Relaxed point defects in Sb3O4F7 (P21/m)

Each is one defect in a periodic cell, named by the atoms that it adds and removes. Nearby atoms may have rearranged, and its site needn't be the most stable one. Unless it was free, the lattice is the bulk crystal's, which may come from another functional.

O in place of one Sb atom (F56O33Sb23, charge -2, atomic moments summing to 0.8 μB), loosely relaxed in r2SCAN+rVV10:
112
Lattice="2.4086 7.8293 -6.3021 2.4086 -7.8293 -6.3021 -11.9765 0 -6.3052" pbc="T T T"
O -6.089 -0.929 -17.094
Sb -6.447 0.973 -16.756
F -4.973 1.08 -15.619
F -7.525 -2.891 -15.297
F -7.582 1.025 -15.252
F -1.322 0.625 -15.173
F -3.313 -0.989 -14.605
F -6.127 -0.939 -14
F -6.105 2.996 -13.961
Sb -1.598 -0.809 -13.897
O -8.806 -4.832 -13.624
O -8.828 -0.965 -13.598
O -8.8 2.917 -13.613
O -1.912 -2.874 -13.263
O -1.886 1.077 -12.987
F -4.607 -2.97 -12.756
F -0.154 -0.871 -12.692
F -4.596 1.041 -12.667
Sb 2.535 0.999 -12.748
F -4.57 4.952 -12.708
Sb -7.268 -4.904 -12.506
Sb -7.263 -0.965 -12.525
Sb -7.263 3.014 -12.504
O -7.654 -6.81 -12.056
O -7.516 -2.925 -12.108
O -7.531 1.004 -12.124
O -7.528 4.952 -12.088
O -2.833 -0.902 -11.955
O -2.843 -4.861 -11.864
O -2.872 2.979 -11.852
Sb -3.099 -2.809 -11.636
O 4.018 1.016 -11.601
Sb -3.149 0.992 -11.46
Sb -3.152 4.878 -11.473
F -5.802 -4.977 -11.347
F 1.399 -2.868 -11.255
F -5.811 -0.963 -11.344
F 1.315 0.95 -11.339
F -5.838 2.935 -11.295
F -5.864 6.806 -11.188
O -8.554 -4.868 -10.867
O -8.521 2.973 -10.851
O -8.48 -0.964 -10.825
F -1.606 -2.981 -10.515
Sb -8.836 -2.932 -10.487
Sb -8.786 1.02 -10.485
Sb -8.763 4.991 -10.476
F -1.572 4.951 -10.488
F -1.723 1.029 -10.258
F -4.262 -2.876 -10.177
F -4.446 4.766 -10.139
F 2.816 -0.932 -9.988
F -4.359 0.97 -10.037
F 2.718 2.852 -10.04
F 0.205 -4.925 -9.593
F 0.199 -0.936 -9.604
F 0.161 3.001 -9.518
F -7.322 -3 -9.412
F -7.279 1.015 -9.401
F -7.312 4.87 -9.321
F -10.136 -3.17 -9.154
F -9.916 0.972 -8.979
F -2.932 6.161 -8.873
F -2.862 -1.091 -8.839
F -2.957 3.091 -8.821
F -2.907 -4.715 -8.713
Sb 1.701 -4.868 -8.487
Sb 1.687 -0.951 -8.487
Sb 1.698 2.963 -8.469
F -5.569 -1.026 -8.417
F -5.566 -4.885 -8.325
F -5.68 2.976 -8.252
O 1.339 -2.91 -8.156
O 1.361 1.004 -8.109
O 1.446 4.921 -8.074
F -8.723 -1.778 -7.828
F -1.263 -6.792 -7.702
F -8.562 2.99 -7.696
F -1.326 -2.908 -7.593
F -1.315 1.041 -7.569
F -1.233 4.859 -7.611
Sb -4.019 -0.858 -7.395
Sb -4.045 -4.849 -7.251
Sb -4.062 2.924 -7.319
O -11.157 -0.882 -7.212
O -4.135 1.017 -7.222
F -8.115 0.402 -6.996
O 0.409 -4.864 -6.851
O -4.35 -2.863 -6.864
O 0.384 -0.95 -6.867
O 0.449 2.956 -6.799
O 0.438 6.876 -6.85
Sb 0.135 -2.909 -6.437
Sb -9.426 -0.844 -6.356
Sb 0.148 1.005 -6.41
Sb 0.172 4.923 -6.398
F -2.607 -0.974 -6.156
F -2.557 -4.802 -6.094
F -2.62 2.985 -6.105
O -5.35 -0.927 -5.693
O 1.752 -2.848 -5.474
O 1.708 0.95 -5.351
O 1.703 4.926 -5.323
F -0.95 -2.891 -4.92
O -5.538 0.161 -4.909
F -0.974 0.961 -4.92
F -4.222 0.467 -4.336
F 0.405 2.952 -3.704
F 0.521 -0.975 -3.637
F -2.081 -0.96 -3.274
Sb -0.61 -0.952 -2.128
O -0.993 1.006 -1.792

O in place of one Sb atom (F56O33Sb23, charge +2, atomic moments summing to 2.5 μB), loosely relaxed in r2SCAN+rVV10:
112
Lattice="2.4086 7.8293 -6.3021 2.4086 -7.8293 -6.3021 -11.9765 0 -6.3052" pbc="T T T"
O -6.096 -1.075 -17.11
O -7.783 0.941 -17.115
O -7.161 1.039 -16.111
F -7.53 -2.994 -15.158
F -3.141 -0.976 -14.837
F -8.161 0.964 -14.744
F -6.235 -0.846 -14.107
F -6.241 2.801 -14.105
Sb -1.605 -0.978 -13.79
O -8.895 -5.161 -13.375
O -8.98 -1.072 -13.365
O -1.914 0.977 -13.408
O -8.98 3.036 -13.365
Sb 1.973 0.983 -13.093
F -4.513 -2.883 -12.866
F -4.55 0.981 -12.812
F -0.021 -0.704 -12.713
Sb -7.272 -0.919 -12.564
Sb -7.274 2.883 -12.56
Sb -7.242 -4.765 -12.5
O -7.558 -2.854 -12.12
O -2.746 -0.971 -12.074
O -7.591 0.982 -12.053
O -2.742 2.925 -12.069
O -7.562 4.82 -12.117
O -7.305 -6.846 -12.004
Sb -3.075 -2.932 -11.659
Sb -3.069 0.977 -11.659
Sb -3.071 4.886 -11.654
F -5.806 -0.951 -11.413
F -5.802 2.915 -11.417
F -5.787 -4.754 -11.339
F 1.54 0.974 -11.294
F -5.785 6.718 -11.34
F 1.321 -2.911 -11.152
O -8.51 -4.786 -10.827
O -8.491 -0.947 -10.768
O -8.491 2.91 -10.767
F -6.952 -6.844 -10.61
F -1.567 -2.947 -10.572
F -1.511 0.975 -10.638
F -1.566 4.9 -10.563
Sb -8.841 -2.826 -10.394
Sb -8.854 0.981 -10.38
Sb -8.848 4.79 -10.396
F -4.146 -6.85 -10.157
F -4.244 -2.845 -10.214
F -4.18 0.976 -10.166
F -4.244 4.801 -10.212
F 2.776 -1.036 -9.829
F 2.777 2.974 -9.828
F 0.177 -4.867 -9.463
F 0.156 -1.026 -9.477
F 0.155 2.983 -9.474
F -7.307 -3.012 -9.36
F -7.313 4.976 -9.362
F -7.349 0.98 -9.294
F -2.894 -4.76 -8.965
F -2.899 6.716 -8.973
F -9.933 -2.888 -8.856
F -2.758 -0.982 -8.873
F -9.979 0.983 -8.87
F -2.763 2.935 -8.876
F -5.546 -4.892 -8.531
F -5.443 -1.044 -8.534
F -5.448 2.991 -8.536
Sb 1.664 -4.899 -8.346
Sb 1.628 -0.971 -8.349
Sb 1.628 2.928 -8.348
F -1.611 -6.856 -8.2
O 1.256 0.979 -7.976
O 1.351 -2.979 -7.928
O 1.351 4.938 -7.929
F -8.585 -0.989 -7.709
F -8.574 2.945 -7.709
Sb -4.01 -4.9 -7.482
F -1.336 -3.012 -7.534
F -1.372 0.979 -7.491
F -1.336 4.964 -7.542
Sb -3.943 -0.989 -7.438
Sb -3.947 2.94 -7.441
O -11.313 -0.706 -7.056
O -4.277 0.976 -7.069
O -4.192 -2.966 -7
O -4.2 4.918 -7.008
O 0.316 -4.995 -6.72
O 0.335 -1.003 -6.707
O 0.334 2.961 -6.707
O 0.308 6.954 -6.727
F -6.915 -2.987 -6.562
F -6.999 0.972 -6.478
F -2.422 -5.183 -6.407
Sb 0.068 -2.951 -6.303
Sb 0.058 0.98 -6.287
Sb 0.064 4.911 -6.305
Sb -9.654 -1.098 -6.191
F -2.539 -0.989 -6.191
F -2.545 2.944 -6.192
O -5.223 -0.991 -5.792
O -5.231 2.944 -5.797
Sb -5.48 0.977 -5.385
O 1.642 -3.112 -5.224
O 1.638 0.983 -5.241
O 1.636 5.077 -5.226
F -1.08 -2.965 -4.845
F -1.044 0.978 -4.788
F -3.921 0.982 -4.374
F 0.434 -1.012 -3.503
F 0.423 2.972 -3.514
F -2.217 -1.006 -3.175
Sb -0.744 -0.971 -2.04
O -1.215 0.98 -1.75

Sb in place of one F atom (F55O32Sb25, charge +2), loosely relaxed in r2SCAN+rVV10:
112
Lattice="2.4086 7.8293 -6.3021 2.4086 -7.8293 -6.3021 -11.9765 0 -6.3052" pbc="T T T"
O -6.089 -0.982 -17.128
Sb -6.472 0.979 -16.749
F -5.136 0.977 -15.474
F -7.608 -2.98 -15.319
F -7.723 0.978 -15.334
F -3.241 -1.141 -14.611
F -6.155 -1.017 -14.044
F -6.155 2.97 -14.04
O -8.744 -4.942 -13.596
O -8.844 -1.005 -13.616
Sb -1.674 -0.981 -13.634
O -8.843 2.963 -13.614
O -1.857 -2.949 -13.166
O -1.944 0.976 -13.215
Sb 2.549 0.981 -12.768
F -4.58 -2.858 -12.694
F -4.573 0.974 -12.699
F -4.58 4.818 -12.689
Sb -7.262 -0.99 -12.552
F -0.11 -0.961 -12.609
Sb -7.22 -4.899 -12.471
Sb -7.262 2.946 -12.548
O -7.58 0.978 -12.168
O -7.518 -2.942 -12.094
O -7.518 4.898 -12.09
O -7.48 -6.852 -11.998
O -2.924 -4.833 -11.879
O -2.799 -0.971 -11.898
O -2.803 2.924 -11.9
O 4.136 0.984 -11.748
Sb -3.152 -2.9 -11.475
Sb -3.134 0.977 -11.499
Sb -3.149 4.853 -11.473
F -5.758 -4.836 -11.272
F 1.42 -3.008 -11.301
F -5.835 -0.939 -11.343
F 1.386 0.98 -11.319
F -5.834 2.891 -11.34
F -5.761 6.793 -11.265
O -8.519 -0.974 -10.886
O -8.515 2.929 -10.881
O -8.493 -4.891 -10.825
Sb -8.831 -2.927 -10.48
Sb -8.789 0.977 -10.484
Sb -8.832 4.883 -10.478
F -1.634 -2.942 -10.388
F -1.614 0.979 -10.426
F -1.63 4.888 -10.387
F 2.896 -1.033 -10.106
F 2.897 2.991 -10.105
F -4.287 -2.84 -9.994
F -4.268 0.979 -10.023
F -4.283 4.794 -9.991
F -5.2 -6.845 -9.723
F 0.272 -0.988 -9.7
F 0.275 2.948 -9.701
F 0.246 -5.07 -9.632
F -7.291 0.973 -9.392
F -7.368 -2.9 -9.339
F -7.368 4.856 -9.337
F -10.016 -2.892 -9.019
F -9.906 0.977 -8.976
F -3.077 -5.112 -8.92
F -3.08 7.075 -8.922
F -2.93 -0.957 -8.561
Sb 1.768 -1.023 -8.603
F -2.926 2.914 -8.56
Sb 1.77 2.983 -8.601
Sb 1.777 -4.9 -8.456
F -5.686 -0.85 -8.391
F -5.683 2.806 -8.397
F -5.651 -4.729 -8.308
O 1.366 -2.97 -8.204
O 1.457 0.98 -8.243
O 1.365 4.931 -8.202
F -1.247 -6.85 -7.741
F -1.317 -2.904 -7.622
F -8.488 -1.019 -7.633
F -8.488 2.966 -7.635
F -1.316 4.866 -7.62
F -1.319 0.98 -7.49
Sb -4.084 -4.897 -7.332
O -11.153 -0.937 -7.29
Sb -4.241 2.923 -7.253
Sb -4.241 -0.971 -7.25
O 0.447 -0.974 -6.963
O 0.445 2.934 -6.965
O 0.415 -4.891 -6.906
O -4.264 -2.928 -6.863
O 0.417 6.851 -6.902
O -4.122 0.977 -6.741
Sb 0.319 0.98 -6.589
Sb 0.157 -2.923 -6.473
Sb 0.157 4.882 -6.471
F -2.521 -4.915 -6.305
F -7.23 0.974 -6.349
Sb -9.628 -0.975 -6.166
F -2.683 -0.819 -5.908
F -2.687 2.776 -5.906
O -5.326 -1.043 -5.571
O 1.735 -2.944 -5.448
O 1.734 4.892 -5.445
O 1.607 0.985 -5.253
F -0.987 -2.859 -4.999
F -0.952 0.98 -5.02
Sb -3.012 0.977 -4.778
Sb -6.24 0.978 -4.721
F 0.394 -0.952 -3.716
F 0.395 2.91 -3.718
F -2.162 -0.799 -3.328
Sb -0.631 -0.97 -2.151
O -0.996 0.979 -1.84

Sb in place of one F atom (F55O32Sb25, charge +4), loosely relaxed in r2SCAN+rVV10:
112
Lattice="2.4086 7.8293 -6.3021 2.4086 -7.8293 -6.3021 -11.9765 0 -6.3052" pbc="T T T"
O -6.194 -1.003 -17.251
Sb -6.43 0.978 -16.8
F -5.016 0.984 -15.604
F -7.699 0.98 -15.415
F -7.598 -3.004 -15.291
F -3.093 -1.041 -14.616
F -6.343 -0.979 -14.147
F -6.337 2.933 -14.143
O -8.663 -5.099 -13.813
Sb -1.555 -0.99 -13.582
O -9.02 -0.559 -13.513
O -9.017 2.517 -13.513
O -1.808 0.974 -13.154
O -1.829 -3.002 -13.121
F -4.542 -2.877 -12.784
F -4.545 4.829 -12.783
F -4.493 0.971 -12.745
Sb -7.303 -0.969 -12.555
Sb 2.493 0.98 -12.64
Sb -7.301 2.923 -12.553
Sb -7.262 -4.885 -12.547
F -0.049 -1.061 -12.473
O -7.682 -2.912 -12.227
O -7.674 4.866 -12.22
O -7.484 -6.852 -12.051
O -7.444 0.977 -12.041
O -2.752 -0.994 -11.886
O -2.757 2.942 -11.891
O 4.18 0.971 -11.822
Sb -3.185 -2.91 -11.508
F -5.766 -1.036 -11.493
Sb -3.087 0.974 -11.513
F -5.764 2.982 -11.49
Sb -3.186 4.858 -11.509
F -5.868 -4.806 -11.295
F 1.381 -3.192 -11.297
F -5.861 6.762 -11.295
F 1.432 0.981 -11.111
O -8.612 -4.871 -10.956
O -8.339 -0.971 -10.758
O -8.341 2.924 -10.759
Sb -8.824 -2.925 -10.459
Sb -8.821 4.88 -10.457
F -1.684 -3.123 -10.433
F -1.604 0.976 -10.384
F -1.684 5.065 -10.433
Sb -8.446 0.977 -10.244
F -4.492 -6.852 -10.134
F 2.951 -1.13 -10.095
F -4.266 0.973 -10.066
F 2.949 3.087 -10.097
F -4.309 -2.864 -10.031
F -4.308 4.815 -10.03
F 0.266 -1.207 -9.831
F 0.264 3.158 -9.829
F 0.039 -4.905 -9.416
F -7.32 -3.075 -9.393
F -7.321 5.025 -9.384
F -6.859 0.978 -9.31
F -10.004 -2.878 -8.986
F -2.887 -4.935 -8.804
F -2.883 6.884 -8.8
Sb 1.713 -1.054 -8.693
F -9.475 0.975 -8.689
Sb 1.712 3.011 -8.692
F -2.847 -0.84 -8.557
F -2.848 2.788 -8.562
F -5.638 -1.14 -8.543
O 1.345 0.978 -8.528
F -5.637 3.09 -8.543
Sb 1.67 -4.906 -8.357
F -5.505 -4.841 -8.317
O 1.517 -2.954 -8.084
O 1.507 4.911 -8.086
F -1.225 -2.837 -7.649
F -8.448 -1.181 -7.637
F -8.447 3.132 -7.637
F -1.233 4.781 -7.639
F -1.376 -6.848 -7.505
O -11.074 -0.786 -7.503
Sb -4.244 -0.985 -7.351
Sb -4.242 2.933 -7.353
Sb -3.967 -4.893 -7.284
O 0.471 -0.878 -7.07
O 0.474 2.834 -7.066
O -4.654 0.974 -7.026
O -4.24 -2.879 -6.821
O 0.451 -4.826 -6.727
O 0.442 6.783 -6.73
F -7.387 0.974 -6.589
Sb 1.196 0.977 -6.555
Sb 0.179 -2.818 -6.419
Sb 0.177 4.774 -6.416
F -2.461 -4.816 -6.175
Sb -9.668 -0.991 -6.242
F -2.822 -0.548 -5.953
F -2.823 2.497 -5.956
F -0.677 0.977 -5.941
O -5.469 -0.95 -5.7
O -5.47 2.898 -5.702
Sb -5.951 0.975 -5.413
O 1.663 -2.557 -5.293
O 1.671 4.524 -5.3
F -1.033 -2.678 -5.006
O 1.779 0.976 -4.811
Sb -2.272 0.973 -4.517
F -4.34 0.974 -4.239
F 0.007 -0.591 -3.741
F 0.008 2.543 -3.746
F -2.371 -0.966 -3.115
Sb -0.74 -0.968 -2.05
O -1.235 0.978 -1.801

Sb in place of one F atom (F55O32Sb25, charge -2), loosely relaxed in r2SCAN+rVV10:
112
Lattice="2.4086 7.8293 -6.3021 2.4086 -7.8293 -6.3021 -11.9765 0 -6.3052" pbc="T T T"
O -6.083 -1.019 -17.047
Sb -6.551 0.96 -16.713
F -5.117 1.003 -15.529
F -7.553 -2.987 -15.198
F -7.719 1.014 -15.202
F -3.133 -1.084 -14.715
F -6.176 -0.949 -14.028
F -6.166 2.921 -13.997
Sb -1.415 -1.049 -13.918
O -8.794 -5.109 -13.558
O -8.836 -0.99 -13.571
O -8.859 2.954 -13.527
O -1.881 1.058 -13.338
F -4.599 -2.709 -12.825
F -4.54 0.926 -12.771
F -4.672 4.712 -12.686
Sb -7.272 -1.002 -12.521
Sb -7.274 2.928 -12.499
Sb -7.278 -4.928 -12.444
Sb 2.011 0.848 -12.171
O -3.109 -4.819 -12.111
O -7.586 -2.951 -12.115
F 0.511 -0.503 -12.084
O -7.581 0.965 -12.112
O -7.543 4.877 -12.056
O -2.599 -0.974 -12.036
O -2.824 2.937 -12.008
O -7.486 -6.865 -11.931
Sb -3.097 -2.881 -11.696
Sb -3.01 0.935 -11.674
O 4.01 0.896 -11.622
Sb -3.121 4.872 -11.626
F -5.837 -4.783 -11.255
F 1.357 -3.054 -11.29
F -5.838 -0.951 -11.335
F -5.834 2.853 -11.31
F -5.768 6.735 -11.167
O -8.567 -4.888 -10.81
O -8.491 -0.983 -10.82
O -8.501 2.911 -10.802
F -1.511 1.058 -10.562
F -1.546 4.824 -10.611
F -1.63 -3.041 -10.536
Sb -8.858 -2.935 -10.444
Sb -8.789 0.959 -10.427
Sb -8.841 4.864 -10.412
F -4.23 -2.8 -10.206
F -4.142 0.907 -10.185
F 1.613 1.149 -10.248
F 2.805 -1.111 -9.985
F -4.117 4.965 -10.037
F -4.768 -6.839 -9.895
F 2.91 3.232 -9.928
F 0.121 -4.883 -9.514
F 0.149 -0.974 -9.502
F 0.171 3.051 -9.516
F -7.335 -2.952 -9.381
F -7.265 0.963 -9.36
F -7.349 4.84 -9.308
F -2.992 -4.907 -8.986
F -9.903 -2.846 -8.88
F -9.846 0.926 -8.875
F -2.877 -0.961 -8.699
F -2.888 2.882 -8.726
F -5.591 -1.126 -8.621
F -5.574 3.014 -8.607
Sb 1.689 -0.99 -8.466
Sb 1.724 2.898 -8.506
F -5.614 -4.75 -8.45
Sb 1.648 -4.957 -8.341
F -1.391 -6.813 -8.158
O 1.415 -2.929 -8.107
O 1.439 4.875 -8.057
O 1.439 0.97 -7.949
F -1.33 -2.845 -7.632
F -8.53 2.974 -7.606
F -1.329 4.89 -7.601
F -8.459 -1.063 -7.534
F -1.284 0.964 -7.548
Sb -4.061 -4.869 -7.431
Sb -4.207 -0.929 -7.392
Sb -4.184 2.854 -7.372
O -11.114 -0.839 -7.188
O -4.552 0.96 -7.15
O -4.267 -2.938 -6.999
O -4.245 4.792 -6.968
O 0.405 -4.825 -6.815
O 0.414 -0.975 -6.808
O 0.406 2.921 -6.826
O 0.431 6.787 -6.807
F -2.485 -4.936 -6.365
Sb 0.126 -2.937 -6.444
F -7.332 0.967 -6.354
Sb 0.182 0.975 -6.388
Sb 0.145 4.863 -6.42
Sb -9.602 -0.977 -6.064
F -2.805 2.67 -6.059
F -2.842 -0.811 -6.033
O -5.49 -1.076 -5.854
O 1.659 -2.85 -5.312
O 1.67 4.86 -5.283
O 1.607 0.979 -5.154
Sb -5.934 1.049 -5.073
F -1.071 -2.871 -5.007
F -1.01 0.903 -4.935
Sb -3.192 0.679 -3.671
F 0.365 -1.077 -3.563
F 0.313 2.966 -3.588
F -4.648 -0.68 -3.406
F -2.197 -1.134 -3.214
O -1.13 0.917 -2.207
Sb -0.635 -0.969 -1.975

Sb in place of one F atom (F55O32Sb25, charge -4), loosely relaxed in r2SCAN+rVV10:
112
Lattice="2.4086 7.8293 -6.3021 2.4086 -7.8293 -6.3021 -11.9765 0 -6.3052" pbc="T T T"
O -6.305 -0.977 -17.128
Sb -6.902 0.997 -16.54
F -4.29 0.969 -16.042
F -7.437 -2.977 -15.178
F -3.043 -0.959 -14.629
F -5.769 -0.391 -14.473
F -5.725 2.287 -14.391
Sb -4.279 0.917 -14.159
O -8.721 2.831 -13.75
O -8.873 -4.88 -13.61
O -8.728 -1.009 -13.607
Sb -1.466 -0.994 -13.454
O -1.704 0.95 -13.418
F -4.593 -2.858 -12.76
Sb 2.444 1.014 -12.8
F -4.586 4.822 -12.786
Sb -7.069 -1.007 -12.488
Sb -7.105 2.987 -12.549
Sb -7.385 -4.95 -12.404
F 0.044 -1.027 -12.353
O -7.604 5.029 -12.053
O -7.697 -6.836 -12.047
O -7.569 -3.028 -12.024
O -7.551 0.994 -12.012
O -2.714 -1.073 -11.939
O -2.725 2.989 -11.923
O 4.031 1.049 -11.841
Sb -3.092 -2.967 -11.613
Sb -3.139 4.869 -11.573
F 1.252 -3.156 -11.358
F -5.843 -4.937 -11.293
F 1.305 0.967 -11.318
F -5.876 6.905 -11.29
F -5.229 2.507 -11.193
F -5.223 -0.491 -10.993
Sb -3.621 0.982 -10.977
O -8.618 -4.856 -10.788
O -8.459 -0.985 -10.767
O -8.424 2.977 -10.77
F -1.616 -3.068 -10.469
Sb -8.829 -2.917 -10.457
Sb -8.794 1.001 -10.476
Sb -8.829 4.903 -10.464
F -1.634 5.005 -10.476
F -4.266 -3.012 -10.154
F -1.814 0.988 -10.234
F -4.355 4.992 -10.163
F 2.725 3.035 -10.065
F -4.214 -6.842 -9.993
F 2.718 -1.671 -10.041
F 0.151 -4.858 -9.594
F 0.3 -0.898 -9.585
F 0.182 2.97 -9.576
F 3.032 0.566 -9.391
F -7.354 -2.963 -9.281
F -7.361 0.989 -9.26
F -7.313 5.013 -9.346
F -4.149 1.28 -9.051
F -9.975 0.99 -8.999
F -9.931 -2.961 -8.918
F -2.883 3.327 -8.86
F -2.945 -1.034 -8.814
F -2.877 -4.788 -8.707
F -2.88 6.742 -8.728
Sb 1.643 -4.835 -8.471
Sb 1.852 -0.876 -8.539
Sb 1.687 2.916 -8.469
F -5.464 -4.964 -8.296
F -5.576 -0.982 -8.339
F -5.696 3.082 -8.336
O 1.335 -2.892 -8.09
O 1.354 4.898 -8.091
O 1.199 1.008 -8.046
F -1.432 -6.857 -7.662
F -1.355 -2.86 -7.597
F -8.625 -0.92 -7.573
F -8.613 2.864 -7.562
F -1.304 4.941 -7.637
F -1.436 0.947 -7.498
Sb -4.058 2.856 -7.48
Sb -4.034 -0.989 -7.295
O -11.272 -0.945 -7.344
Sb -3.885 -4.948 -7.146
O -4.249 4.837 -6.964
O 0.301 -4.849 -6.881
O -4.265 -2.932 -6.941
O 0.412 -0.939 -6.817
O -4.303 0.945 -6.786
O 0.326 2.943 -6.848
O 0.353 6.856 -6.827
Sb 0.137 -2.857 -6.442
F -7.009 0.955 -6.383
Sb 0.094 0.983 -6.386
Sb 0.112 4.877 -6.406
F -2.628 2.86 -6.267
F -2.585 -0.976 -6.111
Sb -9.81 -0.885 -6.116
F -2.379 -4.864 -6.046
O -5.293 2.91 -5.703
O -5.302 -0.994 -5.641
O 1.675 4.705 -5.37
O 1.627 -2.887 -5.293
O 1.664 1.047 -5.327
Sb -5.551 0.983 -5.213
F -1.052 -2.851 -4.994
F -1.05 1.003 -4.899
F -4.057 0.973 -4.1
F 0.333 -0.965 -3.696
F 0.361 2.961 -3.674
F -2.281 -1.003 -3.269
Sb -0.773 -0.971 -2.171
O -1.161 1.001 -1.884

Sb in place of one F atom (F55O32Sb25, charge +3, atomic moments summing to 0.9 μB), loosely relaxed in r2SCAN+rVV10:
112
Lattice="2.4086 7.8293 -6.3021 2.4086 -7.8293 -6.3021 -11.9765 0 -6.3052" pbc="T T T"
O -6.024 -0.971 -17.165
Sb -6.414 0.979 -16.784
F -4.896 0.978 -15.713
F -7.614 -2.989 -15.387
F -7.556 0.978 -15.288
F -3.123 -1.058 -14.616
F -6.101 -0.992 -14.074
F -6.103 2.946 -14.075
O -8.784 -4.821 -13.671
O -8.791 -1.251 -13.672
O -8.792 3.207 -13.671
Sb -1.603 -0.991 -13.551
O -1.891 -2.989 -13.105
O -1.866 0.977 -13.138
F -4.533 0.975 -12.74
Sb 2.517 0.98 -12.703
Sb -7.274 -4.893 -12.558
F -4.617 -2.935 -12.637
Sb -7.24 -0.991 -12.602
Sb -7.24 2.946 -12.602
F -4.617 4.889 -12.639
F -0.122 -1.014 -12.405
O -7.683 0.978 -12.308
O -7.585 -6.852 -12.192
O -7.412 -2.964 -12.057
O -7.412 4.92 -12.058
O -2.988 -4.928 -11.864
O -2.822 -0.993 -11.871
O -2.823 2.948 -11.874
O 4.118 0.98 -11.701
Sb -3.142 0.978 -11.487
F -5.697 -5.245 -11.406
Sb -3.17 -2.927 -11.442
F -5.833 -0.88 -11.379
F -5.831 2.832 -11.383
Sb -3.171 4.881 -11.443
F 1.459 -2.993 -11.196
F 1.366 0.98 -11.25
O -8.432 -4.903 -10.864
O -8.513 -0.979 -10.941
O -8.509 2.936 -10.939
Sb -8.798 -2.924 -10.502
Sb -8.758 0.978 -10.524
Sb -8.798 4.881 -10.502
F -1.645 -3.019 -10.37
F -1.657 0.98 -10.37
F -1.646 4.971 -10.371
F 2.843 -0.967 -10.077
F 2.846 2.927 -10.076
F -4.325 -2.866 -9.979
F -4.306 0.977 -10.032
F -4.327 4.821 -9.981
F -4.351 -6.853 -9.694
F 0.139 -5.156 -9.63
F 0.21 -0.871 -9.587
F -7.156 0.976 -9.599
F 0.213 2.829 -9.591
F -7.355 -2.927 -9.337
F -7.355 4.881 -9.338
F -10.023 -2.88 -9.087
F -9.73 0.977 -8.912
F -2.869 -4.866 -8.734
F -2.874 6.818 -8.734
Sb 1.743 -1.019 -8.556
F -2.947 -0.95 -8.578
F -2.949 2.905 -8.58
Sb 1.744 2.979 -8.557
Sb 1.68 -4.891 -8.446
F -5.726 -0.942 -8.389
F -5.728 2.895 -8.392
F -5.527 -4.816 -8.318
O 1.23 -2.969 -8.226
O 1.231 4.929 -8.228
O 1.573 0.98 -8.082
F -1.302 -6.852 -7.652
F -8.506 -1.172 -7.673
F -8.505 3.124 -7.673
F -1.387 -2.821 -7.48
F -1.268 0.979 -7.499
F -1.385 4.777 -7.487
O -11.196 -1.052 -7.364
Sb -4.259 -0.96 -7.268
Sb -4.262 2.913 -7.271
Sb -4.009 -4.886 -7.25
F -7.355 0.977 -7.018
O 0.354 -4.894 -6.886
O 0.49 -0.973 -6.857
O 0.487 2.934 -6.862
O 0.354 6.852 -6.886
O -4.298 -2.888 -6.803
O -4.311 0.977 -6.799
Sb 0.312 0.981 -6.512
Sb 0.14 -2.922 -6.411
Sb 0.139 4.882 -6.413
Sb -9.683 -0.981 -6.256
F -2.529 -4.863 -6.102
F -2.74 -0.739 -5.906
F -2.742 2.695 -5.909
O -5.395 -0.948 -5.561
O 1.78 -3.051 -5.485
O 1.777 5.003 -5.483
Sb -6.545 0.979 -5.3
F -8.106 -0.632 -5.104
O 1.529 0.986 -5.105
F -1.063 0.981 -4.99
F -0.947 -2.874 -4.891
Sb -3.077 0.979 -4.655
F 0.285 -0.914 -3.715
F 0.282 2.878 -3.716
F -2.269 -0.713 -3.328
Sb -0.728 -0.98 -2.145
O -1.029 0.979 -1.789
